Relaxed crystal structures

Y4MgS2 (Cmcm), relaxed in r2SCAN:
{"group": "Cmcm", "cell": {"a": 3.978, "b": 13.155, "c": 13.682}, "sites": [["Y", "4a", 0, 0, 0], ["Y", "4c", 0, 0.4236, 0.25], ["Y", "8f", 0, 0.2638, 0.6142], ["Mg", "4c", 0, 0.1074, 0.25], ["S", "8f", 0, 0.366, 0.0576]]}

Y4MgS2 (Cmcm), relaxed in PBEsol:
{"group": "Cmcm", "cell": {"a": 3.93, "b": 12.965, "c": 13.557}, "sites": [["Y", "4a", 0, 0, 0], ["Y", "4c", 0, 0.4231, 0.25], ["Y", "8f", 0, 0.2626, 0.6129], ["Mg", "4c", 0, 0.1087, 0.25], ["S", "8f", 0, 0.3664, 0.0577]]}

Y4CdS2 (Cmcm), relaxed in PBEsol:
{"group": "Cmcm", "cell": {"a": 3.91, "b": 12.804, "c": 13.476}, "sites": [["Y", "4a", 0, 0, 0], ["Y", "4c", 0, 0.4302, 0.25], ["Y", "8f", 0, 0.2669, 0.6156], ["Cd", "4c", 0, 0.111, 0.25], ["S", "8f", 0, 0.3655, 0.059]]}

Y4BiSe2 (Cmcm), relaxed in r2SCAN:
{"group": "Cmcm", "cell": {"a": 4.168, "b": 13.302, "c": 13.738}, "sites": [["Y", "4a", 0, 0, 0], ["Y", "4c", 0, 0.433, 0.25], ["Y", "8f", 0, 0.2669, 0.6194], ["Bi", "4c", 0, 0.1074, 0.25], ["Se", "8f", 0, 0.3661, 0.0592]]}
